Relaxed structures from a DFT study of these cases:
- trichloro(cyclopentadienyl)hafnium adsorbed on a full inhibitor layer of butanethiol (bound by BuSH → C4H9S* + ½ H2; 6.1 per nm²) on bare Cu(111)
- the reaction [C4H9S]* + HfCpCl3 → Cl* + [C4H9S]Hf(C5H5)Cl2 (HfCpCl3 = trichloro(cyclopentadienyl)hafnium) at a full inhibitor layer of butanethiol (bound by BuSH → C4H9S* + ½ H2; 6.1 per nm²) on bare Cu(111)
- the reaction HfCpCl3 → Hf(C5H5)Cl2* + Cl* (HfCpCl3 = trichloro(cyclopentadienyl)hafnium) at a full inhibitor layer of butanethiol (bound by BuSH → C4H9S* + ½ H2; 6.1 per nm²) on bare Cu(111)
- the reaction HfCpCl3 → HfCl3* + C5H5* (HfCpCl3 = trichloro(cyclopentadienyl)hafnium) at a full inhibitor layer of butanethiol (bound by BuSH → C4H9S* + ½ H2; 6.1 per nm²) on bare Cu(111)
- trichloro(cyclopentadienyl)hafnium adsorbed on a full inhibitor layer of butanethiol (bound by BuSH → C4H9S* + ½ H2; 6.1 per nm²), less one molecule per cell, on bare Cu(111)
- the reaction [C4H9S]* + HfCpCl3 → Cl* + [C4H9S]Hf(C5H5)Cl2 (HfCpCl3 = trichloro(cyclopentadienyl)hafnium) at a full inhibitor layer of butanethiol (bound by BuSH → C4H9S* + ½ H2; 6.1 per nm²), less one molecule per cell, on bare Cu(111)
- the reaction HfCpCl3 → Hf(C5H5)Cl2* + Cl* (HfCpCl3 = trichloro(cyclopentadienyl)hafnium) at a full inhibitor layer of butanethiol (bound by BuSH → C4H9S* + ½ H2; 6.1 per nm²), less one molecule per cell, on bare Cu(111)

They can include metastable forms and reference structures, such as a clean host or a free molecule. Learned potentials proposed many of the starting structures, and made any amorphous part.

A slab (C37Cl3Cu108H77HfS8), relaxed in r2SCAN+rVV10 with the first 54 atoms held:
234
Lattice="13.0813 0 0 -6.5407 11.3288 0 0 0 32.5" pbc="T T F"
Cu 2.907 0 6
Cu 7.267 0 6
Cu 11.628 0 6
Cu 0.727 1.259 6
Cu 5.087 1.259 6
Cu 9.448 1.259 6
Cu -1.454 2.518 6
Cu 2.907 2.518 6
Cu 7.267 2.518 6
Cu 0.727 3.776 6
Cu 5.087 3.776 6
Cu 9.448 3.776 6
Cu -1.454 5.035 6
Cu 2.907 5.035 6
Cu 7.267 5.035 6
Cu -3.634 6.294 6
Cu 0.727 6.294 6
Cu 5.087 6.294 6
Cu -1.454 7.553 6
Cu 2.907 7.553 6
Cu 7.267 7.553 6
Cu -3.634 8.811 6
Cu 0.727 8.811 6
Cu 5.087 8.811 6
Cu -5.814 10.07 6
Cu -1.453 10.07 6
Cu 2.907 10.07 6
Cu 1.454 0 8.056
Cu 5.814 0 8.056
Cu 10.174 0 8.056
Cu -0.727 1.259 8.056
Cu 3.634 1.259 8.056
Cu 7.994 1.259 8.056
Cu 1.454 2.518 8.056
Cu 5.814 2.518 8.056
Cu 10.174 2.518 8.056
Cu -0.727 3.776 8.056
Cu 3.634 3.776 8.056
Cu 7.994 3.776 8.056
Cu -2.907 5.035 8.056
Cu 1.454 5.035 8.056
Cu 5.814 5.035 8.056
Cu -0.727 6.294 8.056
Cu 3.634 6.294 8.056
Cu 7.994 6.294 8.056
Cu -2.907 7.553 8.056
Cu 1.454 7.553 8.056
Cu 5.814 7.553 8.056
Cu -5.087 8.811 8.056
Cu -0.727 8.811 8.056
Cu 3.634 8.811 8.056
Cu -2.907 10.07 8.056
Cu 1.454 10.07 8.056
Cu 5.814 10.07 8.056
Cu 2.167 1.246 10.129
Cu 6.528 1.244 10.131
Cu 10.886 1.242 10.131
Cu -0.001 2.517 10.096
Cu 4.361 2.523 10.105
Cu 8.718 2.521 10.101
Cu 6.528 3.746 10.099
Cu 10.89 3.744 10.091
Cu 2.176 3.755 10.106
Cu -0.02 5.024 10.102
Cu 4.342 5.024 10.118
Cu 8.712 5.024 10.105
Cu -2.194 6.302 10.09
Cu 2.175 6.292 10.105
Cu 6.527 6.3 10.097
Cu 0 7.529 10.099
Cu 4.361 7.523 10.107
Cu 8.721 7.524 10.104
Cu -2.194 8.805 10.133
Cu 2.167 8.803 10.131
Cu 6.529 8.804 10.132
Cu -4.362 10.062 10.091
Cu -0.001 10.062 10.099
Cu 4.36 10.063 10.094
Cu -2.178 11.312 10.094
Cu 2.18 11.312 10.092
Cu 6.542 11.312 10.099
Cu 5.095 1.266 12.144
Cu 9.451 1.267 12.145
Cu -1.455 2.566 12.143
Cu 2.903 2.563 12.143
Cu 0.705 3.772 12.142
Cu -1.481 5.026 12.083
Cu 2.911 5.027 12.125
Cu 7.264 5.026 12.076
Cu 0.706 6.28 12.147
Cu -1.455 7.486 12.143
Cu 2.901 7.489 12.145
Cu -3.631 8.785 12.149
Cu 5.097 8.788 12.148
Cu -5.807 10.119 12.142
Cu -1.447 10.111 12.149
Cu 2.913 10.123 12.137
Cu -3.627 11.258 12.131
Cu 0.733 11.262 12.138
Cu 5.094 11.27 12.144
Cu 0.732 1.274 12.151
Cu 7.269 2.574 12.153
Cu 5.106 3.763 12.192
Cu 9.455 3.753 12.181
Cu -3.626 6.297 12.188
Cu 5.107 6.292 12.193
Cu 7.271 7.477 12.151
Cu 0.729 8.779 12.156
S 3.546 1.244 13.877
S 7.906 1.252 13.891
S 12.288 1.276 13.905
S -0.801 8.783 13.91
S 3.552 8.809 13.88
S 7.906 8.797 13.895
S 9.821 5.014 14.042
Cl 1.521 5.012 14.056
S 5.07 5.03 14.073
H -1.123 4.11 14.727
H -1.093 5.88 14.675
H 7.184 4.135 14.84
H 7.202 5.904 14.82
C -1.679 5.013 14.989
C 6.606 5.028 15.09
H 9.765 0.533 15.242
H 5.21 2.307 15.231
H 1.05 0.546 15.268
H 5.384 0.54 15.258
C 4.67 1.363 15.341
H 0.884 2.31 15.292
H 9.56 2.296 15.275
H -3.524 7.782 15.305
H 0.865 7.782 15.333
H 5.189 7.768 15.283
H -3.336 9.546 15.254
H 1.044 9.542 15.254
H 5.377 9.534 15.265
C 9.036 1.338 15.353
C 0.337 1.366 15.372
C -4.059 8.734 15.368
C 0.324 8.731 15.383
C 4.656 8.719 15.363
C -1.953 5.073 16.478
H 12.037 0.332 16.645
H 3.273 0.381 16.637
C 8.236 1.223 16.636
C 3.866 1.305 16.624
H 3.153 2.136 16.647
C 6.246 5.049 16.564
C 3.837 8.82 16.635
C -4.867 8.858 16.646
H 3.251 9.748 16.611
H -5.415 9.808 16.638
H -1.027 9.826 16.64
H 7.708 0.262 16.651
C -0.47 1.267 16.653
H 7.461 1.997 16.655
H 11.875 2.078 16.688
H -2.571 5.951 16.702
H 3.117 7.996 16.675
H -1.241 8.088 16.711
H 7.455 8.069 16.68
C -0.48 8.875 16.662
H 5.595 4.198 16.798
H 10.539 4.201 16.787
H 5.651 5.942 16.788
H -0.068 5.999 16.929
H -0.043 4.263 17.073
H 8.07 4.117 17.22
H 8.135 5.861 17.196
C -0.659 5.146 17.279
C 7.486 5.015 17.45
H 1.175 0.533 17.83
H 5.513 0.567 17.802
H 9.899 0.578 17.839
H -3.215 9.556 17.836
H 1.196 9.566 17.822
H 5.486 9.572 17.8
C 0.408 1.312 17.9
C 9.116 1.343 17.876
C 4.754 1.354 17.864
H 0.952 2.264 17.93
H 5.302 2.303 17.879
H 9.638 2.307 17.857
H -3.459 7.825 17.903
C -3.991 8.784 17.893
C 0.401 8.819 17.908
C 4.706 8.807 17.89
H 0.908 7.848 17.953
H 5.232 7.848 17.959
Cl 3.014 5.157 18.481
C -0.919 5.272 18.772
C 7.137 5.053 18.93
H -1.599 6.104 18.978
H 3.377 9.999 19.128
H 3.433 0.249 19.191
H 12.144 0.177 19.17
H 7.806 0.253 19.222
C -0.393 1.125 19.182
C 3.96 1.208 19.154
C 8.325 1.215 19.171
H 3.213 2.003 19.235
H 7.57 2.001 19.246
H 6.49 4.214 19.206
H -1.384 4.367 19.174
H 6.593 5.967 19.181
C -4.787 8.941 19.182
C 3.903 9.041 19.162
C -0.38 9.052 19.195
H -5.308 9.902 19.208
H -0.847 10.041 19.2
H 11.949 1.921 19.306
H 0.009 5.455 19.316
H 7.54 8.157 19.278
H -1.177 8.315 19.312
H 3.147 8.26 19.298
H 8.026 5.011 19.563
H 4.612 1.268 20.03
H 8.975 1.29 20.045
H 4.543 9.037 20.046
H 0.251 1.123 20.064
H -4.139 8.889 20.06
H 0.271 8.985 20.069
H 0.838 3.438 20.434
Hf 3.245 5.25 20.814
C 1.365 3.838 21.287
H 2.925 2.284 21.7
H 0.303 5.774 21.678
Cl 5.047 6.491 21.657
C 2.493 3.246 21.927
C 1.105 5.092 21.914
C 2.87 4.103 22.997
C 2.028 5.227 22.987
H 2.109 6.082 23.641
H 3.711 3.952 23.656

A slab (C32Cu108H72S8), relaxed in r2SCAN+rVV10 with the first 54 atoms held:
220
Lattice="13.0813 0 0 -6.5407 11.3288 0 0 0 27.5" pbc="T T F"
Cu 2.907 0 6
Cu 7.267 0 6
Cu 11.628 0 6
Cu 0.727 1.259 6
Cu 5.087 1.259 6
Cu 9.448 1.259 6
Cu -1.454 2.518 6
Cu 2.907 2.518 6
Cu 7.267 2.518 6
Cu 0.727 3.776 6
Cu 5.087 3.776 6
Cu 9.448 3.776 6
Cu -1.454 5.035 6
Cu 2.907 5.035 6
Cu 7.267 5.035 6
Cu -3.634 6.294 6
Cu 0.727 6.294 6
Cu 5.087 6.294 6
Cu -1.454 7.553 6
Cu 2.907 7.553 6
Cu 7.267 7.553 6
Cu -3.634 8.811 6
Cu 0.727 8.811 6
Cu 5.087 8.811 6
Cu -5.814 10.07 6
Cu -1.453 10.07 6
Cu 2.907 10.07 6
Cu 1.454 0 8.055
Cu 5.814 0 8.055
Cu 10.174 0 8.055
Cu -0.727 1.259 8.055
Cu 3.634 1.259 8.055
Cu 7.994 1.259 8.055
Cu 1.454 2.518 8.055
Cu 5.814 2.518 8.055
Cu 10.174 2.518 8.055
Cu -0.727 3.776 8.055
Cu 3.634 3.776 8.055
Cu 7.994 3.776 8.055
Cu -2.907 5.035 8.055
Cu 1.454 5.035 8.055
Cu 5.814 5.035 8.055
Cu -0.727 6.294 8.055
Cu 3.634 6.294 8.055
Cu 7.994 6.294 8.055
Cu -2.907 7.553 8.055
Cu 1.454 7.553 8.055
Cu 5.814 7.553 8.055
Cu -5.087 8.811 8.055
Cu -0.727 8.811 8.055
Cu 3.634 8.811 8.055
Cu -2.907 10.07 8.055
Cu 1.454 10.07 8.055
Cu 5.814 10.07 8.055
Cu 2.171 1.247 10.139
Cu 6.53 1.245 10.134
Cu 10.886 1.244 10.138
Cu -0.01 2.501 10.073
Cu 4.359 2.524 10.115
Cu 8.719 2.525 10.107
Cu 2.185 3.747 10.093
Cu 6.524 3.746 10.106
Cu 10.889 3.746 10.1
Cu -0.032 5.024 10.076
Cu 4.357 5.024 10.101
Cu 8.717 5.025 10.108
Cu -2.194 6.302 10.097
Cu 2.184 6.301 10.091
Cu 6.522 6.302 10.105
Cu -0.009 7.546 10.075
Cu 4.359 7.523 10.116
Cu 8.719 7.524 10.107
Cu -2.193 8.805 10.137
Cu 2.171 8.803 10.139
Cu 6.529 8.805 10.135
Cu -4.36 10.063 10.093
Cu 0.003 10.063 10.101
Cu 4.364 10.065 10.094
Cu -2.176 11.314 10.094
Cu 2.183 11.316 10.095
Cu 6.544 11.312 10.102
Cu 5.088 1.276 12.144
Cu 9.453 1.272 12.149
Cu -1.436 2.57 12.148
Cu 0.723 3.802 12.085
Cu -1.442 5.027 12.099
Cu 2.86 5.026 12.098
Cu 7.274 5.027 12.069
Cu 0.725 6.25 12.085
Cu -1.435 7.485 12.147
Cu -3.628 8.785 12.148
Cu 5.085 8.776 12.145
Cu -5.808 10.118 12.142
Cu -1.444 10.114 12.148
Cu 2.913 10.119 12.134
Cu -3.627 11.263 12.13
Cu 0.734 11.261 12.137
Cu 5.095 11.264 12.147
Cu 0.726 1.288 12.155
Cu 2.875 2.599 12.187
Cu 7.269 2.583 12.16
Cu 5.09 3.777 12.202
Cu 9.47 3.764 12.195
Cu -3.611 6.293 12.196
Cu 5.089 6.274 12.206
Cu 2.875 7.452 12.184
Cu 7.267 7.47 12.156
Cu 0.727 8.765 12.156
S 3.553 1.237 13.884
S 12.272 1.25 13.913
S 7.907 1.255 13.894
S -0.807 8.801 13.918
S 3.542 8.814 13.884
S 7.913 8.794 13.895
S 4.97 5.023 14.105
S 9.915 5.03 14.068
H -0.996 4.135 14.677
H -0.983 5.91 14.657
H 7.111 4.132 14.819
H 7.121 5.902 14.8
C -1.551 5.03 14.975
C 6.536 5.023 15.087
H 9.765 0.542 15.249
H 5.231 2.276 15.238
H -3.322 9.551 15.24
H 5.376 9.58 15.234
H 1.019 0.442 15.259
H 5.38 0.507 15.262
C 4.678 1.34 15.347
H 0.914 2.206 15.299
H 9.559 2.304 15.28
H -3.5 7.786 15.29
H 0.909 7.849 15.317
H 5.231 7.811 15.254
C 4.675 8.748 15.343
H 1.028 9.612 15.251
C 0.332 1.284 15.373
C 9.034 1.347 15.358
C -4.039 8.735 15.359
C 0.334 8.777 15.377
C -1.776 5.049 16.475
C 8.236 1.232 16.642
C 3.878 1.292 16.634
C 6.218 5.042 16.571
C 3.883 8.827 16.633
C -4.838 8.852 16.643
H 3.288 9.749 16.637
H -5.391 9.799 16.643
H -1.043 9.815 16.649
H 7.693 0.279 16.65
H 12.021 0.279 16.655
H 3.273 0.377 16.652
C -0.472 1.205 16.657
H 7.472 2.017 16.669
H 11.882 2.024 16.686
H 3.172 2.13 16.653
H 3.167 7.998 16.674
H -1.203 8.072 16.702
H 7.488 8.059 16.678
C -0.466 8.882 16.662
H -2.381 4.183 16.77
H 5.593 4.177 16.821
H -2.358 5.937 16.751
H 5.611 5.926 16.802
H 0.124 4.155 16.93
H 0.147 5.903 16.919
H 8.078 4.156 17.194
C -0.451 5.038 17.23
H 8.098 5.901 17.174
C 7.475 5.039 17.435
H 1.171 0.472 17.84
H 5.493 0.519 17.828
H 9.893 0.554 17.838
H -3.185 9.556 17.829
H 1.187 9.608 17.836
H 5.512 9.605 17.805
C 0.405 1.252 17.905
C 4.766 1.337 17.874
C 9.119 1.329 17.882
H 0.949 2.202 17.93
H 5.357 2.259 17.864
H 9.654 2.286 17.871
H -3.412 7.822 17.884
H 0.942 7.882 17.946
H 5.362 7.867 17.867
C -3.953 8.776 17.884
C 0.411 8.839 17.91
C 4.779 8.794 17.868
C -0.641 5.049 18.739
C 7.147 5.059 18.922
H -1.232 4.189 19.062
H -1.173 5.95 19.058
H 12.174 0.115 19.21
H 7.806 0.24 19.225
H 3.396 0.322 19.219
C -0.395 1.081 19.19
C 8.33 1.199 19.178
C 3.972 1.251 19.171
H 6.549 4.187 19.203
H 6.563 5.946 19.182
C -4.742 8.917 19.178
C 3.995 8.905 19.169
C -0.387 9.035 19.193
H 3.423 9.836 19.207
H -5.273 9.872 19.214
H -0.884 10.008 19.203
H 11.922 1.856 19.282
H 7.578 1.988 19.258
H 3.264 2.08 19.251
H 0.313 5.017 19.27
H 3.286 8.079 19.27
H 7.593 8.124 19.269
H -1.163 8.272 19.293
H 8.048 5.059 19.539
H 4.627 1.284 20.044
H 4.658 8.886 20.036
H 0.247 1.137 20.071
H 8.981 1.266 20.052
H -4.09 8.865 20.052
H 0.254 8.978 20.075

A slab (C37Cl3Cu108H77HfS8, net moment 1 μB), relaxed in r2SCAN+rVV10 with the first 54 atoms held:
234
Lattice="13.0813 0 0 -6.5407 11.3288 0 0 0 32.5" pbc="T T F"
Cu 2.907 0 6
Cu 7.267 0 6
Cu 11.628 0 6
Cu 0.727 1.259 6
Cu 5.087 1.259 6
Cu 9.448 1.259 6
Cu -1.454 2.518 6
Cu 2.907 2.518 6
Cu 7.267 2.518 6
Cu 0.727 3.776 6
Cu 5.087 3.776 6
Cu 9.448 3.776 6
Cu -1.454 5.035 6
Cu 2.907 5.035 6
Cu 7.267 5.035 6
Cu -3.634 6.294 6
Cu 0.727 6.294 6
Cu 5.087 6.294 6
Cu -1.454 7.553 6
Cu 2.907 7.553 6
Cu 7.267 7.553 6
Cu -3.634 8.811 6
Cu 0.727 8.811 6
Cu 5.087 8.811 6
Cu -5.814 10.07 6
Cu -1.453 10.07 6
Cu 2.907 10.07 6
Cu 1.454 0 8.056
Cu 5.814 0 8.056
Cu 10.174 0 8.056
Cu -0.727 1.259 8.056
Cu 3.634 1.259 8.056
Cu 7.994 1.259 8.056
Cu 1.454 2.518 8.056
Cu 5.814 2.518 8.056
Cu 10.174 2.518 8.056
Cu -0.727 3.776 8.056
Cu 3.634 3.776 8.056
Cu 7.994 3.776 8.056
Cu -2.907 5.035 8.056
Cu 1.454 5.035 8.056
Cu 5.814 5.035 8.056
Cu -0.727 6.294 8.056
Cu 3.634 6.294 8.056
Cu 7.994 6.294 8.056
Cu -2.907 7.553 8.056
Cu 1.454 7.553 8.056
Cu 5.814 7.553 8.056
Cu -5.087 8.811 8.056
Cu -0.727 8.811 8.056
Cu 3.634 8.811 8.056
Cu -2.907 10.07 8.056
Cu 1.454 10.07 8.056
Cu 5.814 10.07 8.056
Cu 2.168 1.246 10.129
Cu 6.528 1.245 10.131
Cu 10.886 1.243 10.132
Cu -0.002 2.518 10.095
Cu 4.361 2.525 10.105
Cu 8.718 2.523 10.102
Cu 6.527 3.748 10.099
Cu 10.89 3.745 10.092
Cu 2.177 3.756 10.106
Cu -0.02 5.025 10.101
Cu 4.342 5.025 10.118
Cu 8.713 5.025 10.105
Cu -2.194 6.303 10.09
Cu 2.175 6.293 10.105
Cu 6.526 6.301 10.097
Cu 0 7.53 10.098
Cu 4.362 7.524 10.107
Cu 8.721 7.525 10.105
Cu -2.194 8.806 10.134
Cu 2.168 8.804 10.13
Cu 6.529 8.805 10.132
Cu -4.362 10.063 10.092
Cu -0.001 10.062 10.098
Cu 4.361 10.064 10.094
Cu -2.177 11.313 10.094
Cu 2.18 11.314 10.092
Cu 6.542 11.313 10.098
Cu 0.732 1.275 12.149
Cu 5.094 1.267 12.145
Cu 9.45 1.269 12.146
Cu -1.455 2.566 12.144
Cu 2.903 2.564 12.143
Cu 0.705 3.773 12.141
Cu -1.48 5.027 12.081
Cu 2.91 5.028 12.124
Cu 7.266 5.027 12.073
Cu 0.706 6.281 12.144
Cu -1.455 7.487 12.143
Cu 2.901 7.491 12.144
Cu 5.096 8.789 12.148
Cu -5.807 10.119 12.141
Cu -1.446 10.111 12.15
Cu 2.913 10.124 12.136
Cu -3.626 11.259 12.131
Cu 0.733 11.264 12.136
Cu 5.095 11.272 12.145
Cu 7.268 2.575 12.152
Cu 5.106 3.766 12.194
Cu 9.455 3.755 12.183
Cu -3.625 6.297 12.19
Cu 5.107 6.292 12.195
Cu 7.27 7.478 12.15
Cu -3.631 8.786 12.151
Cu 0.729 8.78 12.154
S 3.545 1.246 13.882
S 7.903 1.254 13.894
S 12.291 1.278 13.908
S -0.799 8.781 13.913
S 3.55 8.81 13.883
S 7.9 8.798 13.899
Cl 1.521 5.016 14.06
S 5.062 5.031 14.078
S 9.813 5.015 14.05
H -1.126 4.112 14.72
H -1.097 5.882 14.667
H 7.18 4.135 14.837
H 7.199 5.904 14.816
C -1.68 5.015 14.985
C 6.603 5.029 15.088
H 9.77 0.538 15.238
H 5.215 2.306 15.231
H -3.334 9.548 15.249
H 1.057 0.549 15.267
H 5.387 0.539 15.256
C 4.674 1.362 15.34
H 0.891 2.312 15.292
H 9.562 2.301 15.271
H -3.521 7.784 15.301
H 0.873 7.785 15.333
H 5.195 7.774 15.282
H 1.05 9.545 15.252
H 5.38 9.54 15.26
C 9.039 1.343 15.35
C 0.343 1.369 15.372
C -4.056 8.736 15.366
C 0.33 8.733 15.382
C 4.661 8.724 15.361
C -1.941 5.074 16.476
H 12.048 0.333 16.648
H 3.283 0.379 16.643
C 8.243 1.226 16.636
C 3.874 1.304 16.627
H 3.158 2.133 16.649
C 6.247 5.051 16.562
C 3.845 8.827 16.635
C -4.86 8.86 16.646
H -5.409 9.81 16.639
H -1.017 9.83 16.641
H 3.262 9.756 16.613
H 7.715 0.265 16.652
C -0.46 1.269 16.654
H 7.467 2 16.656
H -1.199 2.078 16.691
H -2.555 5.953 16.706
H 3.122 8.005 16.675
H -1.234 8.092 16.712
H 7.461 8.071 16.681
C -0.471 8.878 16.663
H 5.596 4.201 16.797
H 10.553 4.203 16.79
H 5.652 5.945 16.785
H -0.051 5.999 16.91
H -0.025 4.263 17.049
H 8.071 4.12 17.222
H 8.134 5.864 17.199
C -0.639 5.145 17.264
C 7.485 5.017 17.45
H 1.187 0.537 17.829
H 5.521 0.571 17.806
H 9.909 0.584 17.836
H -3.206 9.557 17.835
H 1.207 9.567 17.821
H 5.495 9.573 17.804
C 0.419 1.315 17.901
C 9.124 1.347 17.875
C 4.763 1.36 17.865
H 0.961 2.268 17.93
H 5.314 2.307 17.873
H 9.644 2.313 17.856
H -3.451 7.827 17.902
C -3.983 8.786 17.892
C 0.41 8.82 17.908
C 4.715 8.808 17.89
H 0.916 7.849 17.951
H 5.241 7.849 17.955
Cl 3.053 5.16 18.503
C -0.883 5.267 18.76
C 7.13 5.055 18.929
H -1.555 6.102 18.977
H 3.389 9.998 19.132
H 12.157 0.179 19.172
H 3.447 0.263 19.201
H 7.818 0.253 19.22
C -0.38 1.127 19.184
C 3.971 1.222 19.157
C 8.334 1.216 19.17
H 3.221 2.014 19.231
H 7.576 2 19.245
H 6.486 4.212 19.2
H -1.349 4.363 19.163
H 6.583 5.968 19.176
C -4.778 8.944 19.182
C 3.91 9.037 19.162
C -0.369 9.055 19.195
H -5.299 9.905 19.207
H -0.837 10.044 19.2
H 11.962 1.923 19.309
H 0.051 5.441 19.297
H 7.548 8.16 19.278
H -1.167 8.318 19.314
H 3.149 8.26 19.287
H 8.017 5.017 19.567
H 4.624 1.29 20.032
H 8.984 1.293 20.045
H 4.548 9.025 20.048
H 0.265 1.123 20.066
H -4.13 8.892 20.06
H 0.282 8.99 20.071
H 0.847 3.436 20.432
Hf 3.286 5.253 20.83
C 1.372 3.835 21.287
H 2.927 2.283 21.695
H 0.326 5.775 21.661
Cl 5.081 6.487 21.691
C 2.488 3.238 21.935
C 1.113 5.082 21.917
C 2.875 4.095 22.999
C 2.035 5.223 22.987
H 2.115 6.078 23.642
H 3.712 3.937 23.662

A slab (C37Cl3Cu108H77HfS8), relaxed in r2SCAN+rVV10 with the first 54 atoms held:
234
Lattice="13.0813 0 0 -6.5407 11.3288 0 0 0 32.5" pbc="T T F"
Cu 2.907 0 6
Cu 7.267 0 6
Cu 11.628 0 6
Cu 0.727 1.259 6
Cu 5.087 1.259 6
Cu 9.448 1.259 6
Cu -1.454 2.518 6
Cu 2.907 2.518 6
Cu 7.267 2.518 6
Cu 0.727 3.776 6
Cu 5.087 3.776 6
Cu 9.448 3.776 6
Cu -1.454 5.035 6
Cu 2.907 5.035 6
Cu 7.267 5.035 6
Cu -3.634 6.294 6
Cu 0.727 6.294 6
Cu 5.087 6.294 6
Cu -1.454 7.553 6
Cu 2.907 7.553 6
Cu 7.267 7.553 6
Cu -3.634 8.811 6
Cu 0.727 8.811 6
Cu 5.087 8.811 6
Cu -5.814 10.07 6
Cu -1.453 10.07 6
Cu 2.907 10.07 6
Cu 1.454 0 8.056
Cu 5.814 0 8.056
Cu 10.174 0 8.056
Cu -0.727 1.259 8.056
Cu 3.634 1.259 8.056
Cu 7.994 1.259 8.056
Cu 1.454 2.518 8.056
Cu 5.814 2.518 8.056
Cu 10.174 2.518 8.056
Cu -0.727 3.776 8.056
Cu 3.634 3.776 8.056
Cu 7.994 3.776 8.056
Cu -2.907 5.035 8.056
Cu 1.454 5.035 8.056
Cu 5.814 5.035 8.056
Cu -0.727 6.294 8.056
Cu 3.634 6.294 8.056
Cu 7.994 6.294 8.056
Cu -2.907 7.553 8.056
Cu 1.454 7.553 8.056
Cu 5.814 7.553 8.056
Cu -5.087 8.811 8.056
Cu -0.727 8.811 8.056
Cu 3.634 8.811 8.056
Cu -2.907 10.07 8.056
Cu 1.454 10.07 8.056
Cu 5.814 10.07 8.056
Cu 2.173 1.239 10.141
Cu 6.52 1.24 10.129
Cu 10.889 1.244 10.127
Cu -0.005 2.494 10.085
Cu 4.357 2.504 10.095
Cu 8.708 2.51 10.074
Cu 2.188 3.745 10.092
Cu 6.534 3.757 10.087
Cu 10.888 3.771 10.101
Cu -0.025 5.024 10.095
Cu 4.366 5.028 10.1
Cu 8.692 5.034 10.111
Cu -2.19 6.285 10.105
Cu 2.189 6.305 10.09
Cu 6.527 6.295 10.084
Cu -0.003 7.546 10.084
Cu 4.359 7.545 10.11
Cu 8.725 7.522 10.104
Cu -2.189 8.8 10.134
Cu 2.169 8.805 10.14
Cu 6.525 8.808 10.138
Cu -4.367 10.055 10.104
Cu 0 10.06 10.114
Cu 4.366 10.079 10.108
Cu -2.178 11.296 10.104
Cu 2.176 11.314 10.092
Cu 6.547 11.307 10.129
Cu 9.447 1.277 12.135
Cu -1.464 2.573 12.107
Cu 7.24 2.57 12.123
Cu 5.072 3.733 12.127
Cu 9.391 3.747 12.096
Cu 0.749 3.786 12.084
Cu 2.906 5.032 12.086
Cu 7.24 5.038 12.135
Cu 0.761 6.263 12.088
Cu -1.426 7.494 12.126
Cu 7.266 7.492 12.109
Cu 2.908 10.127 12.125
Cu -3.626 11.248 12.136
Cu 0.73 11.274 12.149
Cu 5.079 1.243 12.151
Cu 0.76 1.278 12.178
Cu 2.899 2.585 12.182
Cu -1.374 5.04 12.176
Cu 5.077 6.337 12.157
Cu 9.462 6.258 12.192
Cu 2.895 7.486 12.19
Cu -3.602 8.757 12.151
Cu 0.747 8.77 12.182
Cu 5.087 8.82 12.169
Cu -5.807 10.081 12.192
Cu -1.442 10.08 12.184
Cu 5.086 11.316 12.189
S -0.653 1.161 13.948
S 3.581 1.234 13.917
S 7.925 1.337 13.884
S -2.807 4.938 13.929
S 5.756 5.057 13.923
S -5.027 8.774 13.931
S 3.573 8.83 13.927
S -0.674 8.923 13.987
H -0.582 4.35 15.023
H 0.51 6.82 15.04
H 9.872 2.117 15.095
C 0.465 4.591 15.115
C 1.044 5.884 15.116
H 1.38 2.576 15.212
C 1.506 3.643 15.208
H 7.76 4.601 15.188
C 2.449 5.721 15.197
H 7.295 6.312 15.25
H 3.185 6.506 15.19
H 0.681 10.529 15.166
H 6.768 10.637 15.185
C 9.068 1.418 15.337
H 5.219 2.361 15.279
H 3.721 3.914 15.315
C 2.733 4.34 15.259
C 6.923 5.288 15.34
H -1.798 6.618 15.334
H 5.046 7.543 15.332
H -3.021 8.865 15.278
C 0.086 0.357 15.442
H 9.494 0.415 15.419
H 5.405 0.611 15.352
C 4.676 1.42 15.407
C -4.027 9.264 15.419
H 5.405 9.263 15.426
C 0.32 9.532 15.431
H -3.966 10.352 15.381
C -2.667 5.966 15.463
H -3.556 6.595 15.472
C 4.597 8.534 15.45
H 1.19 8.877 15.507
H 1.082 0.786 15.584
H 7.994 2.863 16.511
C 8.306 1.816 16.588
H -1.355 10.193 16.614
H 4.833 11.307 16.552
H 3.343 0.408 16.741
C 12.296 0.557 16.665
H 7.381 1.237 16.65
C 3.865 1.368 16.691
H 11.995 1.606 16.732
H 3.083 2.133 16.679
H 5.87 4.015 16.714
H 9.688 4.384 16.718
H -1.66 4.54 16.747
C -2.585 5.122 16.723
C 6.205 5.055 16.658
H 5.299 5.665 16.689
H 8.398 7.66 16.659
H 2.916 7.97 16.687
C -4.683 8.749 16.685
C 3.771 8.653 16.72
H 7.343 9.036 16.697
C -0.494 9.523 16.71
H 3.341 9.66 16.784
H -0.904 8.521 16.87
Hf 1.527 4.894 17.338
H 8.028 4.791 17.73
H 7.423 6.428 17.734
H 10.038 2.22 17.806
C 7.118 5.386 17.835
H 6.804 10.441 17.843
H 0.722 10.94 17.778
C -0.066 0.144 17.945
H 9.48 0.565 17.876
H 5.518 0.814 17.943
C 4.708 1.545 17.948
C 9.133 1.604 17.853
H 5.188 2.528 17.931
H -3.624 6.543 17.925
H -1.898 6.754 17.935
H 5.052 7.372 17.878
H -2.941 8.922 17.934
C 0.351 9.922 17.918
H 0.847 0.736 18.049
C -2.684 5.998 17.967
C 4.601 8.364 17.968
H 5.431 9.072 18.009
C -3.988 9.234 17.955
H 1.238 9.287 17.955
H -3.979 10.326 17.952
Cl 0.614 6.781 18.328
Cl 0.305 3.234 18.407
Cl 3.514 4.786 18.529
C 8.369 1.91 19.133
H 8.013 2.941 19.143
H 4.743 10.958 19.143
C 12.164 0.27 19.2
H 7.494 1.264 19.24
C 3.887 1.405 19.224
H 3.064 2.12 19.244
C 6.572 5.192 19.244
C -4.636 8.75 19.249
C -0.398 9.824 19.241
H 3.457 0.405 19.312
H 11.816 1.293 19.349
H 9.729 4.437 19.321
C -2.605 5.234 19.28
H 3.054 7.641 19.308
C 3.797 8.438 19.26
H 7.391 9.03 19.303
H 3.264 9.389 19.344
H -1.269 10.48 19.26
H 6.158 4.193 19.393
H -1.626 4.777 19.417
H 8.499 7.665 19.35
H -0.754 8.807 19.418
H 5.788 5.911 19.48
H 9 1.767 20.012
H 7.377 5.33 19.971
H 4.501 1.58 20.111
H -2.782 5.9 20.128
H 4.448 8.345 20.132
H -4.134 9.184 20.116
H 0.245 10.099 20.08
H 6.19 11.307 20.087
